Relaxed structures from a DFT study of the etch step (*O)3SiF + SF4(g) → (*O)2SiF2 + *OSF3 (SF4 breaking the Si-O back bond) on α-cristobalite SiO2(101) with 4.9 single silanols per nm²

They can include metastable forms, forms that only their symmetry keeps from distorting, and reference structures, such as a clean host or a free molecule. Many lattices were held, and may come from another functional. Learned potentials proposed many of the starting structures, and made any amorphous part.

A slab (5 F, 15 H, 63 O, 1 S and 32 Si atoms), relaxed in r2SCAN+rVV10 with the first 40 atoms held:
116
Lattice="12.8567 0 0 -2.0524 12.6918 0 0 0 25" pbc="T T F"
H 7.08 2.814 6
H 3.353 5.987 6
H -0.375 9.16 6
H 8.755 12.333 6
H 1.73 0.184 6.474
H 10.859 3.357 6.474
H 7.132 6.53 6.474
H 3.405 9.703 6.474
O 5.86 1.102 7.332
O 2.133 4.275 7.332
O 11.262 7.448 7.332
O 7.535 10.621 7.332
Si 6.589 2.542 7.355
Si 2.862 5.715 7.355
Si -0.866 8.888 7.355
Si 8.264 12.061 7.355
Si 2.254 0.294 7.843
O 9.266 0.518 7.774
Si 11.383 3.467 7.843
O 5.539 3.691 7.774
Si 7.656 6.64 7.843
O 1.812 6.864 7.774
Si 3.929 9.813 7.843
O 10.942 10.037 7.774
O 0 2.816 7.898
O 9.129 5.989 7.898
O 5.402 9.162 7.898
O 1.675 12.335 7.898
Si 5.232 0.017 8.345
O 2.383 1.84 8.29
Si 1.505 3.19 8.345
O 11.512 5.013 8.29
Si 10.634 6.363 8.345
O 7.785 8.186 8.29
Si 6.907 9.536 8.345
O 4.058 11.358 8.29
O 7.806 2.577 8.414
O 4.078 5.75 8.414
O 0.351 8.923 8.414
O 9.48 12.096 8.414
Si 10.771 11.236 8.849
Si 9.101 1.716 8.857
O 10.412 2.661 8.861
Si 5.377 4.892 8.855
O 6.681 5.844 8.86
Si 1.65 8.062 8.855
O 2.954 9.02 8.868
O -0.774 12.183 8.868
O 1.581 3.88 9.799
O 10.75 7.087 9.779
O 6.896 10.178 9.827
O 5.234 0.584 9.865
O 5.209 4.296 10.35
O 1.467 7.455 10.341
O 10.463 10.684 10.333
O 8.936 1.192 10.403
O 9.058 5.66 11.097
O 0.33 2.141 11.245
Si 10.06 6.924 11.213
O 5.709 8.262 11.184
Si 4.59 0.287 11.32
Si 1.03 3.597 11.282
Si 6.278 9.773 11.257
O 1.707 11.591 11.296
O 9.164 8.202 11.566
O 5.049 10.757 11.64
O 3.624 1.51 11.718
O -0.063 4.719 11.666
Si 9.669 1.693 11.755
O 9.852 3.285 11.764
Si 11.04 10.862 11.832
Si 5.781 4.419 11.862
Si 1.98 7.648 11.868
O -0.411 10.08 11.881
O 11.014 0.874 12.007
O 7.307 3.872 11.964
O 3.477 7.072 12.044
Si 8.798 4.467 12.139
O -1.547 12.412 12.18
Si 12.59 1.118 12.341
O 2.245 3.647 12.345
O 11.203 6.732 12.336
O 1.998 9.201 12.275
Si 1.071 10.519 12.347
O 5.786 0.155 12.432
O 5.828 5.949 12.354
Si 5.034 7.351 12.358
O 7.417 9.972 12.383
Si -0.336 5.888 12.749
Si 3.481 2.699 12.817
O 4.854 3.546 12.844
O 0.965 6.837 12.837
Si 8.779 9.204 12.773
O 9.991 10.264 12.911
Si 4.537 11.549 12.933
O 8.614 1.362 13.042
O 9.04 4.978 13.663
O -0.035 1.716 13.83
O 5.183 8.098 13.786
F 3.572 10.694 13.849
O 0.905 11.15 13.828
F 5.745 11.807 13.896
H 9.919 4.806 14.037
O 8.434 8.403 14.143
O -0.751 5.259 14.194
H 6.072 8.174 14.157
H 11.988 1.929 14.291
O 3.224 2.136 14.306
F 10.338 2.417 14.398
H 8.928 7.604 14.354
H 1.689 11.194 14.381
H 2.363 1.734 14.471
S 8.52 2 14.454
F 6.967 1.537 14.629
H -0.169 4.598 14.58
F 8.973 0.848 15.405
